Relaxed point defects in BaGeAu2Se4 (C2221)

Each is one defect in a periodic cell, named by the atoms that it adds and removes. Nearby atoms may have rearranged, and its site needn't be the most stable one. Unless it was free, the lattice is the bulk crystal's, which may come from another functional.

Se in place of one Ba atom (Au12Ba5Ge6Se25, charge -2), loosely relaxed in r2SCAN+rVV10:
48
Lattice="0 0 11.2019 0 11.3835 0 -10.1621 5.6917 0" pbc="T T T"
Se -5.53 9.501 0.029
Ge -0.147 0.112 0.097
Se -2.176 3.781 0.139
Se -9.006 7.779 0.101
Se -8.931 15.203 0.122
Au -0.193 6.785 0.89
Au -6.945 6.83 1.029
Au -3.576 12.464 0.979
Se -4.905 5.825 1.938
Se -8.364 11.496 1.922
Se -1.581 11.474 1.994
Ba -3.526 8.895 2.736
Ba -6.826 14.509 2.816
Se -8.688 5.826 3.539
Se -1.77 6.154 3.456
Se -5.375 11.521 3.586
Se -1.076 3.43 4.147
Au -6.631 6.722 4.496
Au -9.837 12.568 4.506
Au -3.264 12.188 4.562
Se -4.45 3.759 5.421
Ge -3.128 5.777 5.443
Ge -9.895 16.866 5.542
Se -4.664 7.647 5.637
Se -1.196 9.266 5.586
Se -7.911 9.383 5.562
Se -1.295 1.652 5.736
Ge -6.581 11.316 5.656
Se -7.897 13.315 5.785
Au -6.472 4.624 6.511
Au -10.002 10.347 6.462
Au -3.166 10.244 6.698
Se -8.554 5.44 7.542
Se -1.849 5.633 7.474
Se -5.202 11.269 7.617
Ba -3.36 2.644 8.42
Ba -6.844 8.232 8.444
Ba -10.142 13.92 8.463
Se -8.327 11.182 9.145
Se -4.89 5.569 9.187
Se -1.417 11.32 9.26
Au -0.219 4.614 10.142
Au -3.521 10.392 10.116
Au -6.955 4.709 10.181
Se -2.246 7.712 11.081
Se -5.599 13.403 11.119
Ge -3.549 5.702 11.17
Ge -7.003 11.431 11.172

Se in place of one Ba atom (Au12Ba5Ge6Se25, charge -4), loosely relaxed in r2SCAN+rVV10:
48
Lattice="0 0 11.2019 0 11.3835 0 -10.1621 5.6917 0" pbc="T T T"
Se -5.473 9.457 0.031
Se -2.066 3.753 0.051
Ge -0.139 0.11 0.197
Se -8.942 7.749 0.224
Se -8.917 15.218 0.198
Au -0.14 6.862 0.571
Au -6.869 6.755 1.112
Au -3.549 12.462 1.069
Se -8.319 11.59 1.764
Se -4.803 5.718 1.95
Se -1.6 11.389 2.08
Ba -3.602 8.752 2.894
Ba -6.745 14.448 2.938
Se -1.347 6.283 2.972
Se -8.699 5.668 3.624
Se -1.575 4.01 3.735
Se -5.35 11.472 3.657
Au -9.709 12.604 4.448
Au -6.678 6.711 4.556
Au -3.264 12.342 4.605
Ge -3.165 5.437 5.187
Se -1.226 9.261 5.64
Se -8.098 9.435 5.612
Ge -10.019 16.931 5.594
Se -1.238 1.769 5.741
Se -4.733 3.465 5.687
Se -4.872 7.87 5.711
Ge -6.602 11.264 5.711
Se -7.882 13.287 5.889
Au -10.092 10.464 6.58
Au -6.612 4.664 6.679
Au -3.191 10.26 6.707
Se -1.986 5.699 7.472
Se -8.694 5.558 7.598
Se -5.195 11.26 7.663
Ba -6.748 8.213 8.348
Ba -3.203 2.611 8.355
Ba -10.123 13.843 8.476
Se -8.164 11.171 9.133
Se -4.903 5.476 9.178
Se -1.364 11.313 9.33
Au -0.119 4.593 10.013
Au -6.964 4.684 10.205
Au -3.468 10.412 10.164
Se -2.331 7.706 10.916
Ge -3.508 5.63 11.117
Ge -6.875 11.41 11.148
Se -5.517 13.395 11.123

Se in place of one Ba atom (Au12Ba5Ge6Se25, charge +3, atomic moments summing to 0.7 μB), loosely relaxed in r2SCAN+rVV10:
48
Lattice="0 0 11.2019 0 11.3835 0 -10.1621 5.6917 0" pbc="T T T"
Se -5.576 9.373 0.046
Se -9.086 7.757 0.147
Se -2.303 3.681 0.274
Ge -0.401 11.436 0.26
Se -9.157 15.186 0.352
Au -0.329 6.506 0.883
Au -6.939 6.777 0.902
Au -3.769 12.57 0.868
Se -8.457 11.25 1.872
Se -4.947 5.831 1.974
Se -1.803 11.708 2.118
Se -8.749 8.784 2.477
Ba -3.432 8.821 2.773
Ba -6.841 14.594 2.82
Se -1.715 5.952 3.602
Se -5.115 11.745 3.586
Se -8.537 6.135 3.652
Au -6.493 6.905 4.811
Au -9.962 12.592 4.829
Au -3.148 12.678 4.829
Se -7.892 9.43 5.158
Se -4.487 3.755 5.325
Se -1.049 9.509 5.367
Ge -3.083 5.7 5.53
Ge -6.502 11.411 5.501
Ge -9.882 5.81 5.629
Se -4.423 7.667 5.875
Se -7.882 13.337 5.888
Se -1.105 2.021 6.013
Au -10.057 10.153 6.107
Au -6.546 4.582 6.417
Au -3.152 10.327 6.377
Se -1.768 5.397 7.492
Se -5.223 11.115 7.487
Se -8.545 5.467 7.577
Ba -6.763 8.199 8.331
Ba -3.508 2.524 8.459
Ba -0.066 8.26 8.485
Se -8.476 11.018 9.131
Se -5.09 5.386 9.241
Se -1.492 11.297 9.34
Au -0.353 4.411 10.182
Au -3.557 10.339 10.245
Au -7.142 4.586 10.378
Se -2.29 7.558 11.018
Se -5.894 13.298 11.014
Ge -7.071 11.221 11.053
Ge -3.672 5.602 11.168

Se in place of one Ba atom (Au12Ba5Ge6Se25, charge -1, atomic moments summing to 0.7 μB), loosely relaxed in r2SCAN+rVV10:
48
Lattice="0 0 11.2019 0 11.3835 0 -10.1621 5.6917 0" pbc="T T T"
Se -5.552 9.51 0.017
Ge -0.177 0.116 0.07
Se -2.175 3.792 0.123
Se -9.006 7.762 0.051
Se -8.951 15.219 0.119
Au -0.196 6.805 0.896
Au -3.58 12.477 0.95
Au -6.952 6.82 1.006
Se -4.913 5.826 1.937
Se -8.374 11.502 1.93
Se -1.59 11.497 1.987
Ba -3.508 8.881 2.73
Ba -6.837 14.522 2.792
Se -8.663 5.876 3.532
Se -1.764 6.083 3.465
Se -5.349 11.546 3.558
Se -0.988 3.401 4.401
Au -6.606 6.738 4.525
Au -9.857 12.569 4.508
Au -3.252 12.233 4.553
Se -4.441 3.746 5.42
Ge -3.131 5.769 5.454
Se -7.895 9.394 5.505
Ge -9.84 16.822 5.53
Se -1.191 9.265 5.558
Ge -6.562 11.347 5.62
Se -4.632 7.65 5.656
Se -7.915 13.319 5.779
Se -1.304 1.551 5.855
Au -6.466 4.607 6.504
Au -9.958 10.348 6.458
Au -3.169 10.249 6.65
Se -8.538 5.42 7.546
Se -1.837 5.609 7.478
Se -5.208 11.244 7.592
Ba -6.856 8.236 8.447
Ba -3.449 2.64 8.455
Ba -0.015 8.266 8.488
Se -4.904 5.589 9.174
Se -8.315 11.227 9.158
Se -1.444 11.33 9.232
Au -0.207 4.63 10.134
Au -3.533 10.385 10.107
Au -6.958 4.691 10.168
Se -2.256 7.704 11.081
Se -5.62 13.392 11.102
Ge -3.569 5.702 11.162
Ge -7.013 11.432 11.191

Se in place of one Ba atom (Au12Ba5Ge6Se25, charge -3, atomic moments summing to 0.7 μB), loosely relaxed in r2SCAN+rVV10:
48
Lattice="0 0 11.2019 0 11.3835 0 -10.1621 5.6917 0" pbc="T T T"
Ge -0.134 0.08 0.099
Se -2.124 3.757 0.135
Se -8.95 7.724 0.091
Se -5.541 9.468 0.056
Se -8.919 15.176 0.11
Au -0.213 6.821 0.793
Au -6.903 6.747 1.043
Au -3.536 12.443 1.027
Se -4.841 5.764 1.949
Se -8.366 11.57 1.877
Se -1.55 11.412 2.01
Ba -3.548 8.835 2.778
Ba -6.801 14.5 2.891
Se -1.51 6.276 3.224
Se -8.673 5.836 3.56
Se -5.411 11.468 3.598
Se -1.328 3.777 4.043
Au -6.602 6.717 4.529
Au -3.328 12.271 4.541
Au -9.732 12.65 4.509
Ge -3.042 5.491 5.313
Ge -9.98 16.968 5.521
Se -4.689 3.595 5.62
Se -1.201 9.308 5.56
Se -7.991 9.404 5.569
Se -1.355 1.75 5.687
Se -4.64 7.632 5.653
Ge -6.598 11.295 5.678
Se -7.845 13.329 5.876
Au -6.622 4.691 6.642
Au -9.993 10.42 6.561
Au -3.19 10.248 6.652
Se -1.884 5.632 7.517
Se -8.704 5.596 7.556
Se -5.199 11.245 7.628
Ba -3.304 2.609 8.415
Ba -6.724 8.225 8.361
Ba -10.143 13.888 8.436
Se -4.88 5.509 9.181
Se -8.258 11.183 9.173
Se -1.437 11.279 9.279
Au -0.166 4.6 10.135
Au -6.956 4.663 10.144
Au -3.541 10.386 10.151
Se -2.299 7.708 10.979
Ge -3.523 5.659 11.149
Ge -6.957 11.43 11.191
Se -5.547 13.394 11.162

Se in place of one Au atom (Au11Ba6Ge6Se25, charge +1), loosely relaxed in r2SCAN+rVV10:
48
Lattice="0 0 11.2019 0 11.3835 0 -10.1621 5.6917 0" pbc="T T T"
Se -2.227 3.777 0.213
Se -5.592 9.462 0.191
Se -9.063 15.163 0.189
Au -0.16 6.841 0.815
Se -6.913 6.311 0.884
Au -3.609 12.529 0.893
Se -8.328 11.621 1.945
Se -4.828 5.98 2.025
Se -1.583 11.656 1.965
Ba -3.281 8.932 2.843
Ba -6.741 14.59 2.818
Ba -10.082 8.842 2.885
Se -1.908 5.832 3.566
Se -5.241 11.584 3.59
Se -8.679 5.823 3.669
Au -10.028 12.461 4.53
Au -6.613 6.718 4.622
Au -3.188 12.427 4.622
Se -4.538 3.71 5.528
Se -7.913 9.414 5.547
Ge -3.194 5.685 5.583
Se -1.197 9.396 5.604
Ge -6.585 11.402 5.571
Se -8.02 13.323 5.641
Ge -9.964 5.654 5.674
Se -4.6 7.617 5.695
Se -1.194 1.909 5.759
Au -9.968 10.329 6.544
Au -6.573 4.582 6.612
Au -3.255 10.302 6.623
Se -1.838 5.567 7.543
Se -8.586 5.53 7.646
Se -5.278 11.31 7.571
Ba -3.294 2.538 8.406
Ba -6.691 8.225 8.448
Ba -10.071 13.897 8.389
Se -4.9 5.419 9.188
Se -8.307 11.131 9.221
Se -1.554 11.145 9.188
Au -6.983 4.52 10.244
Au -3.609 10.286 10.217
Au -0.157 4.532 10.316
Se -2.222 7.707 10.998
Se -9.145 7.78 11.004
Se -5.658 13.375 11.017
Ge -3.559 5.732 11.151
Ge -6.98 11.393 11.192
Ge -0.279 11.476 11.174

Se in place of one Au atom (Au11Ba6Ge6Se25, charge -1), loosely relaxed in r2SCAN+rVV10:
48
Lattice="0 0 11.2019 0 11.3835 0 -10.1621 5.6917 0" pbc="T T T"
Ge -3.558 5.691 0.032
Ge -6.934 11.411 0.008
Se -2.131 3.771 0.065
Se -5.539 9.476 0.086
Se -9.023 15.117 0.056
Au -0.169 6.742 0.987
Au -3.568 12.475 0.964
Se -6.933 6.649 1.172
Se -1.544 11.519 1.939
Se -8.284 11.541 1.983
Se -4.748 5.804 2.112
Ba -6.836 14.677 2.749
Ba -10.078 8.787 2.767
Ba -3.4 8.844 2.819
Se -1.825 5.82 3.609
Se -5.279 11.577 3.561
Se -8.705 5.869 3.66
Au -6.624 6.736 4.612
Au -9.965 12.445 4.583
Au -3.22 12.422 4.552
Se -4.588 3.722 5.54
Ge -10.019 5.669 5.65
Ge -3.192 5.662 5.583
Se -7.952 9.409 5.553
Se -1.231 9.389 5.569
Ge -6.597 11.389 5.561
Se -1.255 1.939 5.695
Se -4.603 7.6 5.696
Se -7.972 13.345 5.672
Au -6.609 4.643 6.612
Au -9.987 10.315 6.6
Au -3.271 10.297 6.591
Se -8.658 5.527 7.627
Se -1.869 5.548 7.578
Se -5.287 11.273 7.555
Ba -3.385 2.55 8.41
Ba -10.124 13.902 8.396
Ba -6.758 8.193 8.457
Se -1.531 11.193 9.144
Se -4.886 5.508 9.246
Se -8.23 11.221 9.203
Au -0.148 4.662 10.129
Au -3.597 10.337 10.1
Au -6.969 4.699 10.251
Se -9.077 7.635 11.017
Se -2.191 7.659 11.132
Ge -0.228 11.382 11.139
Se -5.6 13.394 11.135

Se in place of one Au atom (Au11Ba6Ge6Se25, charge -3), loosely relaxed in r2SCAN+rVV10:
48
Lattice="0 0 11.2019 0 11.3835 0 -10.1621 5.6917 0" pbc="T T T"
Se -2.098 3.759 0.003
Se -5.392 9.153 0.015
Ge -6.811 11.386 0.042
Se -9.009 15.12 0.007
Au -0.172 6.692 1.026
Au -3.573 12.439 0.997
Se -6.879 6.542 1.273
Se -1.542 11.462 1.958
Se -4.675 5.723 2.079
Se -8.36 11.571 2.161
Ba -3.455 8.806 2.7
Ba -6.882 14.637 2.712
Ba -10.112 8.854 2.8
Se -5.289 11.578 3.544
Se -1.808 5.888 3.63
Se -8.751 5.844 3.694
Au -6.667 6.734 4.605
Au -3.243 12.422 4.56
Au -9.893 12.468 4.552
Se -4.64 3.733 5.527
Se -7.958 9.408 5.498
Ge -3.23 5.688 5.574
Se -4.65 7.645 5.65
Se -1.254 9.37 5.576
Ge -6.606 11.393 5.553
Se -1.296 1.958 5.719
Ge -10.076 5.672 5.682
Se -7.939 13.37 5.734
Au -6.637 4.673 6.633
Au -9.97 10.342 6.585
Au -3.276 10.297 6.613
Se -1.891 5.523 7.553
Se -5.302 11.264 7.556
Se -8.691 5.538 7.655
Ba -10.119 13.834 8.388
Ba -3.481 2.57 8.456
Ba -6.851 8.26 8.478
Se -8.253 11.24 9.088
Se -4.89 5.577 9.209
Se -1.54 11.254 9.153
Au -0.108 4.67 10.092
Au -3.605 10.339 10.093
Au -6.962 4.741 10.214
Se -9.042 7.642 11.13
Se -2.118 7.632 11.079
Ge -3.517 5.684 11.174
Ge -0.218 11.399 11.152
Se -5.448 13.643 11.187

Se in place of one Au atom (Au11Ba6Ge6Se25, charge -2, atomic moments summing to 0.6 μB), loosely relaxed in r2SCAN+rVV10:
48
Lattice="0 0 11.2019 0 11.3835 0 -10.1621 5.6917 0" pbc="T T T"
Se -2.113 3.749 0.009
Ge -6.895 11.396 0.031
Se -9.017 15.115 0.032
Se -5.478 9.35 0.055
Au -0.178 6.707 0.994
Au -3.563 12.456 0.987
Se -6.847 6.554 1.26
Se -1.539 11.492 1.95
Se -4.671 5.722 2.089
Se -8.331 11.558 2.071
Ba -3.431 8.816 2.75
Ba -6.867 14.665 2.729
Ba -10.113 8.82 2.786
Se -1.801 5.863 3.621
Se -5.283 11.573 3.551
Se -8.738 5.857 3.691
Au -6.656 6.75 4.608
Au -3.235 12.427 4.559
Au -9.909 12.458 4.555
Se -4.624 3.729 5.53
Se -7.971 9.414 5.526
Ge -3.219 5.686 5.58
Se -1.242 9.375 5.575
Ge -6.602 11.388 5.556
Se -1.283 1.956 5.715
Ge -10.06 5.674 5.675
Se -4.638 7.645 5.661
Se -7.945 13.361 5.704
Au -6.628 4.669 6.618
Au -3.271 10.295 6.604
Au -9.98 10.352 6.602
Se -8.68 5.533 7.645
Se -1.885 5.543 7.574
Se -5.295 11.263 7.555
Ba -3.449 2.555 8.42
Ba -10.121 13.869 8.397
Ba -6.818 8.231 8.463
Se -4.896 5.542 9.222
Se -8.233 11.239 9.154
Se -1.529 11.232 9.153
Au -0.122 4.648 10.09
Au -3.596 10.35 10.092
Au -6.964 4.722 10.243
Se -9.037 7.644 11.098
Se -2.156 7.642 11.086
Ge -0.208 11.403 11.15
Ge -3.522 5.676 11.181
Se -5.538 13.476 11.163

Se in place of one Ge atom (Au12Ba6Ge5Se25, charge +2), loosely relaxed in r2SCAN+rVV10:
48
Lattice="0 0 11.2019 0 11.3835 0 -10.1621 5.6917 0" pbc="T T T"
Se -3.698 5.622 0.026
Ge -7.017 11.42 0.007
Ge -0.226 11.371 0.022
Se -2.166 3.723 0.143
Se -5.618 9.474 0.184
Se -8.987 15.145 0.19
Au -0.267 6.868 0.839
Au -6.989 6.824 0.869
Au -3.558 12.451 0.965
Se -8.422 11.628 1.936
Se -1.527 11.563 2.014
Se -5.141 6.022 2.241
Ba -10.091 8.851 2.832
Ba -3.372 8.886 2.848
Ba -6.79 14.507 2.82
Se -8.615 5.861 3.582
Se -1.779 5.904 3.585
Se -5.259 11.587 3.585
Au -6.516 6.666 4.568
Au -3.246 12.528 4.623
Au -9.919 12.514 4.652
Se -4.486 3.713 5.535
Se -7.869 9.383 5.477
Se -1.153 9.414 5.484
Ge -9.962 5.686 5.558
Ge -3.069 5.671 5.583
Ge -6.529 11.369 5.602
Se -1.193 1.935 5.711
Se -4.536 7.573 5.725
Se -7.9 13.336 5.788
Au -9.926 10.268 6.531
Au -3.2 10.305 6.519
Au -6.506 4.703 6.623
Se -8.639 5.587 7.541
Se -1.788 5.501 7.587
Se -5.207 11.21 7.588
Ba -3.298 2.458 8.413
Ba -6.74 8.249 8.423
Ba -10.084 13.918 8.393
Se -5.135 5.268 8.851
Se -1.515 11.093 9.233
Se -8.294 11.189 9.2
Au -7.024 4.571 10.185
Au -0.161 4.564 10.216
Au -3.573 10.272 10.268
Se -9.071 7.666 11.027
Se -2.392 7.647 11.061
Se -5.596 13.338 11.104

Se in place of one Ge atom (Au12Ba6Ge5Se25, charge +1, atomic moments summing to 0.7 μB), loosely relaxed in r2SCAN+rVV10:
48
Lattice="0 0 11.2019 0 11.3835 0 -10.1621 5.6917 0" pbc="T T T"
Se -3.659 5.604 0.023
Ge -6.96 11.421 0.016
Ge -0.221 11.367 0.015
Se -2.082 3.716 0.064
Se -5.586 9.464 0.165
Se -8.997 15.126 0.191
Au -7.011 6.777 0.937
Au -0.218 6.823 0.888
Au -3.556 12.472 0.985
Se -8.364 11.589 1.95
Se -1.527 11.562 2.002
Se -5.129 6.028 2.281
Ba -10.109 8.851 2.827
Ba -3.372 8.886 2.847
Ba -6.778 14.529 2.837
Se -8.636 5.863 3.598
Se -1.817 5.895 3.578
Se -5.276 11.561 3.591
Au -6.542 6.712 4.563
Au -9.932 12.471 4.606
Au -3.238 12.479 4.581
Se -4.523 3.723 5.515
Se -7.911 9.384 5.522
Se -1.156 9.402 5.515
Ge -9.988 5.69 5.569
Ge -3.125 5.682 5.574
Ge -6.559 11.365 5.602
Se -1.222 1.939 5.686
Se -4.559 7.608 5.72
Se -7.936 13.328 5.758
Au -6.54 4.684 6.615
Au -9.955 10.29 6.573
Au -3.198 10.3 6.551
Se -8.65 5.586 7.541
Se -1.829 5.538 7.575
Se -5.218 11.218 7.576
Ba -3.32 2.477 8.38
Ba -6.728 8.234 8.434
Ba -10.083 13.92 8.401
Se -5.134 5.287 8.873
Se -1.512 11.117 9.223
Se -8.225 11.232 9.196
Au -0.115 4.618 10.136
Au -7.033 4.572 10.186
Au -3.573 10.28 10.224
Se -9.047 7.648 11.047
Se -2.323 7.614 11.097
Se -5.58 13.369 11.128

Ba in place of one Se atom (Au12Ba7Ge6Se23, charge +2), loosely relaxed in r2SCAN+rVV10:
48
Lattice="0 0 11.2019 0 11.3835 0 -10.1621 5.6917 0" pbc="T T T"
Se -2.149 7.652 0
Se -5.569 13.283 0.004
Ge -3.717 5.813 0.148
Se -5.419 9.407 0.131
Ge -6.881 11.295 0.119
Se -8.906 15.004 0.241
Ge -9.955 5.82 0.275
Se -2.38 3.794 0.355
Au -7.679 6.722 0.708
Au -3.492 12.435 1.055
Au -0.101 6.852 1.165
Se -5.373 6.255 1.854
Se -8.227 11.466 2.075
Se -1.416 11.635 2.078
Ba -3.257 8.955 2.818
Ba -6.671 14.585 2.839
Ba -10.06 8.804 2.885
Se -1.9 5.823 3.523
Se -5.211 11.593 3.637
Se -8.657 5.777 3.68
Au -10.05 12.565 4.426
Au -6.594 6.684 4.6
Au -3.146 12.385 4.663
Se -4.397 3.659 5.476
Ge -3.142 5.672 5.543
Se -4.526 7.623 5.522
Ge -6.616 11.469 5.573
Se -7.904 9.435 5.683
Se -8.089 13.359 5.656
Ge -9.934 16.917 5.691
Se -1.124 1.843 5.797
Se -1.301 9.386 5.784
Au -6.404 4.531 6.536
Au -9.962 10.57 6.476
Au -3.279 10.473 6.817
Se -8.433 5.348 7.598
Se -1.865 5.59 7.571
Se -5.357 11.545 7.596
Ba -5.83 8.433 8.281
Ba -3.552 2.632 8.55
Ba -9.643 8.148 8.558
Ba -10.093 13.911 8.559
Se -4.904 5.503 9.281
Se -8.36 11.029 9.447
Se -1.28 11.364 9.478
Au -6.92 4.488 10.251
Au -3.405 10.393 10.268
Au -0.332 4.713 10.583

Ba in place of one Se atom (Au12Ba7Ge6Se23, charge +4), relaxed in r2SCAN+rVV10:
48
Lattice="0 0 11.2019 0 11.3835 0 -10.1621 5.6917 0" pbc="T T T"
Se -2.349 7.511 0.009
Ge -0.266 11.51 0.004
Se -5.833 13.479 0.112
Ge -6.99 11.374 0.224
Se -8.885 15.387 0.351
Au -6.778 7.635 0.48
Se -5.332 9.596 0.641
Au -0.274 6.658 1.005
Au -3.704 12.654 0.971
Ba -4.422 5.188 1.785
Se -1.627 11.829 1.943
Se -8.464 11.386 2.073
Ba -10.142 8.784 2.895
Ba -3.001 9.177 3.076
Ba -7.428 14.202 3.149
Se -8.779 5.801 3.54
Se -1.835 5.962 3.664
Se -5.355 11.547 3.765
Au -6.644 6.692 4.254
Au -3.26 12.378 4.716
Au -9.97 12.376 4.853
Se -4.522 3.768 5.214
Ge -3.362 5.811 5.516
Se -4.773 7.702 5.454
Se -8.083 9.285 5.642
Ge -9.927 5.697 5.669
Se -1.008 9.353 5.722
Se -1.23 1.899 5.767
Ge -6.618 11.187 5.756
Se -7.995 13.103 6.103
Au -6.568 4.559 6.352
Au -3.114 10.176 6.669
Au -10.069 10.189 6.802
Se -8.475 5.54 7.544
Se -1.854 5.847 7.491
Se -5.191 10.994 7.668
Ba -3.563 2.333 8.203
Ba -6.714 8.205 8.387
Ba -9.921 14.016 8.686
Se -5.002 5.452 9.066
Se -1.542 11.13 9.228
Se -8.137 11.153 9.363
Ge -2.734 5.615 9.826
Au -0.123 4.547 10.115
Au -3.534 10.266 10.33
Au -6.827 4.965 10.62
Se -9.138 7.777 10.942
Se -2.261 3.587 10.976

Ba in place of one Se atom (Au12Ba7Ge6Se23, charge +3, atomic moments summing to 0.7 μB), loosely relaxed in r2SCAN+rVV10:
48
Lattice="0 0 11.2019 0 11.3835 0 -10.1621 5.6917 0" pbc="T T T"
Se -2.314 3.601 0.144
Ge -6.986 11.307 0.125
Au -6.741 7.613 0.307
Se -2.237 7.695 0.287
Se -8.904 15.353 0.284
Se -5.3 9.561 0.565
Au -3.738 12.589 0.89
Au -0.135 6.724 1.127
Ba -4.513 5.438 1.805
Se -1.649 11.795 1.901
Se -8.348 11.278 2.054
Ba -0.018 3.055 2.888
Ba -7.372 14.193 3.03
Ba -2.984 9.222 3.153
Se -8.848 5.719 3.575
Se -1.828 5.946 3.557
Se -5.31 11.587 3.727
Au -6.725 6.654 4.271
Au -3.232 12.403 4.746
Au -10.011 12.475 4.748
Se -4.571 3.719 5.151
Ge -3.331 5.728 5.418
Se -4.776 7.626 5.364
Se -8.056 9.349 5.58
Ge -9.941 5.633 5.724
Ge -6.627 11.275 5.695
Se -1.196 1.864 5.823
Se -1.11 9.336 5.849
Se -8.045 13.176 6.021
Au -6.554 4.545 6.369
Au -10.088 10.274 6.645
Au -3.225 10.225 6.73
Se -1.992 5.669 7.411
Se -8.469 5.478 7.59
Se -5.278 11.167 7.662
Ba -3.513 2.498 8.314
Ba -6.603 8.186 8.255
Ba -10.027 13.891 8.693
Se -1.526 11.155 9.172
Se -4.862 5.574 9.301
Se -8.247 11.015 9.327
Ge -2.46 5.719 10.069
Au -0.172 4.456 10.326
Au -3.498 10.23 10.259
Au -6.812 4.94 10.626
Se -9.144 7.753 10.901
Ge -0.279 11.483 11.173
Se -5.863 13.42 11.197

Ba in place of one Au atom (Au11Ba7Ge6Se24, charge +1), loosely relaxed in r2SCAN+rVV10:
48
Lattice="0 0 11.2019 0 11.3835 0 -10.1621 5.6917 0" pbc="T T T"
Ge -6.988 11.418 0.043
Ge -3.522 5.653 0.081
Se -5.592 9.458 0.157
Se -8.894 15.27 0.178
Au -3.563 12.468 0.928
Au -0.19 6.728 0.987
Ba -7.081 6.923 1.248
Se -1.536 11.512 1.882
Se -8.351 11.443 2
Se -4.58 5.447 2.146
Ba -0.364 3.175 2.717
Ba -3.242 8.847 2.844
Ba -6.716 14.354 2.941
Se -5.27 11.43 3.594
Se -8.703 5.772 3.66
Se -1.716 6.005 3.668
Au -6.636 6.685 4.604
Au -3.247 12.393 4.558
Au -9.833 12.511 4.698
Se -8.036 9.402 5.495
Se -1.123 9.39 5.543
Se -4.557 3.766 5.573
Ge -3.168 5.731 5.585
Se -4.635 7.634 5.637
Ge -6.572 11.295 5.606
Se -1.279 1.942 5.683
Ge -10.037 5.707 5.66
Se -7.832 13.301 5.854
Au -6.6 4.654 6.648
Au -3.189 10.238 6.556
Au -10.024 10.33 6.623
Se -8.654 5.596 7.598
Se -1.897 5.602 7.601
Se -5.198 11.189 7.556
Ba -6.785 8.306 8.33
Ba -3.378 2.537 8.394
Ba -10.12 13.9 8.45
Se -1.603 11.059 9.112
Se -8.154 11.306 9.182
Se -4.912 5.681 9.318
Au -0.124 4.782 9.99
Au -6.938 4.64 10.128
Au -3.612 10.212 10.163
Se -9.408 7.828 10.686
Se -2.083 3.79 11.106
Ge -0.27 11.434 11.057
Se -2.216 7.652 11.151
Se -5.622 13.372 11.164

Au in place of one Se atom (Au13Ba6Ge6Se23, charge +1), relaxed in r2SCAN+rVV10:
48
Lattice="0 0 11.2019 0 11.3835 0 -10.1621 5.6917 0" pbc="T T T"
Ge -6.946 11.304 0.008
Ge -0.178 11.444 0.041
Se -2.173 3.781 0.148
Se -2.155 7.66 0.051
Se -5.493 9.395 0.128
Ge -3.571 5.729 0.174
Se -8.958 15.183 0.181
Au -3.603 12.486 0.959
Au -0.126 6.729 1.085
Au -6.953 6.792 1.2
Se -8.244 11.435 2.004
Se -1.543 11.668 1.997
Au -4.723 5.961 2.329
Ba -6.865 14.46 2.813
Ba -0.005 3.15 2.853
Ba -3.236 9.035 2.868
Se -8.697 5.792 3.581
Se -2.022 5.801 3.566
Se -5.228 11.601 3.613
Au -6.527 6.668 4.345
Au -10.087 12.446 4.498
Au -3.184 12.437 4.665
Se -4.578 3.706 5.505
Se -7.951 9.358 5.504
Ge -9.944 5.648 5.646
Ge -3.234 5.675 5.617
Se -4.64 7.626 5.586
Se -1.149 9.363 5.614
Ge -6.593 11.337 5.572
Se -8.069 13.241 5.679
Se -1.177 1.891 5.788
Au -10.017 10.303 6.495
Au -6.58 4.625 6.559
Au -3.224 10.259 6.602
Se -8.579 5.534 7.604
Se -1.861 5.55 7.56
Se -5.26 11.226 7.563
Ba -6.724 8.23 8.425
Ba -3.392 2.554 8.46
Ba -10.112 13.908 8.494
Se -8.276 11.15 9.223
Se -1.463 11.243 9.24
Se -4.88 5.567 9.362
Au -0.206 4.663 10.186
Au -3.506 10.297 10.197
Au -6.93 4.711 10.356
Se -5.658 13.315 11.103
Se -8.916 7.666 11.171

Au in place of one Se atom (Au13Ba6Ge6Se23, charge +3), loosely relaxed in r2SCAN+rVV10:
48
Lattice="0 0 11.2019 0 11.3835 0 -10.1621 5.6917 0" pbc="T T T"
Ge -3.736 5.739 0.253
Au -6.788 7.102 0.275
Se -2.378 3.73 0.399
Se -5.632 9.414 0.435
Se -9.101 15.162 0.368
Au -3.648 12.549 0.699
Au -0.212 6.781 0.837
Se -1.633 11.785 1.908
Se -8.349 11.633 1.974
Au -5.065 6.166 2.24
Ba -10.018 8.834 2.832
Ba -3.003 8.951 2.87
Ba -6.635 14.459 2.86
Se -8.644 5.766 3.547
Se -1.872 5.8 3.551
Se -5.192 11.494 3.579
Au -6.54 6.687 4.406
Au -9.999 12.458 4.531
Au -3.171 12.42 4.599
Se -4.518 3.724 5.531
Se -4.566 7.633 5.509
Se -7.941 9.386 5.493
Ge -6.563 11.348 5.54
Ge -9.931 5.676 5.591
Ge -3.154 5.681 5.561
Se -1.114 9.385 5.619
Se -1.16 1.923 5.687
Se -7.973 13.282 5.661
Au -9.987 10.333 6.539
Au -6.535 4.666 6.573
Au -3.192 10.307 6.593
Se -8.559 5.619 7.543
Se -5.238 11.3 7.525
Se -1.846 5.622 7.556
Ba -6.524 8.264 8.251
Ba -3.198 2.556 8.379
Ba -9.934 13.895 8.413
Se -1.628 11.008 9.242
Se -8.435 10.929 9.27
Se -5.009 5.424 9.43
Au -3.609 10.113 10.427
Au -0.301 4.468 10.497
Au -6.986 4.539 10.6
Se -9.141 7.706 10.812
Se -5.75 13.295 10.853
Se -2.276 7.598 10.982
Ge -7.092 11.323 11.192
Ge -0.292 11.418 11.173
